Relaxed crystal structures

Bi2Ge2Te5 (P-3m1), relaxed in rev-vdW-DF2:
{"group": "P-3m1", "cell": {"a": 4.333, "c": 17.296}, "sites": [["Bi", "2c", 0, 0, 0.3165], ["Ge", "2d", "1/3", "2/3", 0.0982], ["Te", "1a", 0, 0, 0], ["Te", "2d", "1/3", "2/3", 0.4194], ["Te", "2d", "1/3", "2/3", 0.8058]]}

Ge2Sb2Te5 (P-3m1), relaxed in rev-vdW-DF2:
{"group": "P-3m1", "cell": {"a": 4.278, "c": 17.055}, "sites": [["Sb", "2c", 0, 0, 0.318], ["Ge", "2d", "1/3", "2/3", 0.1008], ["Te", "1a", 0, 0, 0], ["Te", "2d", "1/3", "2/3", 0.4193], ["Te", "2d", "1/3", "2/3", 0.8008]]}

Ga2As2Te5 (P-3m1), relaxed in rev-vdW-DF2:
{"group": "P-3m1", "cell": {"a": 4.096, "c": 18.235}, "sites": [["Ga", "2c", 0, 0, 0.4329], ["As", "2d", "1/3", "2/3", 0.1013], ["Te", "1a", 0, 0, 0], ["Te", "2d", "1/3", "2/3", 0.3625], ["Te", "2d", "1/3", "2/3", 0.8113]]}

Bi2Ga2Te5 (P-3m1), relaxed in rev-vdW-DF2:
{"group": "P-3m1", "cell": {"a": 4.284, "c": 18.852}, "sites": [["Ga", "2c", 0, 0, 0.435], ["Bi", "2d", "1/3", "2/3", 0.1118], ["Te", "1a", 0, 0, 0], ["Te", "2d", "1/3", "2/3", 0.3718], ["Te", "2d", "1/3", "2/3", 0.793]]}

Bi2In2Te5 (P-3m1), relaxed in rev-vdW-DF2:
{"group": "P-3m1", "cell": {"a": 4.388, "c": 19.244}, "sites": [["In", "2c", 0, 0, 0.4272], ["Bi", "2d", "1/3", "2/3", 0.107], ["Te", "1a", 0, 0, 0], ["Te", "2d", "1/3", "2/3", 0.3557], ["Te", "2d", "1/3", "2/3", 0.8023]]}

In2Sb2Te5 (P-3m1), relaxed in r2SCAN+rVV10:
{"group": "P-3m1", "cell": {"a": 4.299, "c": 19.361}, "sites": [["In", "2c", 0, 0, 0.4283], ["Sb", "2d", "1/3", "2/3", 0.1023], ["Te", "1a", 0, 0, 0], ["Te", "2d", "1/3", "2/3", 0.3564], ["Te", "2d", "1/3", "2/3", 0.8103]]}

Bi2Mg2Te5 (P-3m1), relaxed in r2SCAN+rVV10:
{"group": "P-3m1", "cell": {"a": 4.308, "c": 17.477}, "sites": [["Bi", "2c", 0, 0, 0.3109], ["Mg", "2d", "1/3", "2/3", 0.0968], ["Te", "1a", 0, 0, 0], ["Te", "2d", "1/3", "2/3", 0.4105], ["Te", "2d", "1/3", "2/3", 0.8108]]}

Mg2Sb2Te5 (P-3m1), relaxed in r2SCAN+rVV10:
{"group": "P-3m1", "cell": {"a": 4.26, "c": 17.248}, "sites": [["Sb", "2c", 0, 0, 0.3122], ["Mg", "2d", "1/3", "2/3", 0.0986], ["Te", "1a", 0, 0, 0], ["Te", "2d", "1/3", "2/3", 0.4099], ["Te", "2d", "1/3", "2/3", 0.8063]]}

Mg2Sb2Te5 (P-3m1), relaxed in rev-vdW-DF2:
{"group": "P-3m1", "cell": {"a": 4.283, "c": 17.062}, "sites": [["Sb", "2c", 0, 0, 0.3162], ["Mg", "2d", "1/3", "2/3", 0.1], ["Te", "1a", 0, 0, 0], ["Te", "2d", "1/3", "2/3", 0.416], ["Te", "2d", "1/3", "2/3", 0.8039]]}
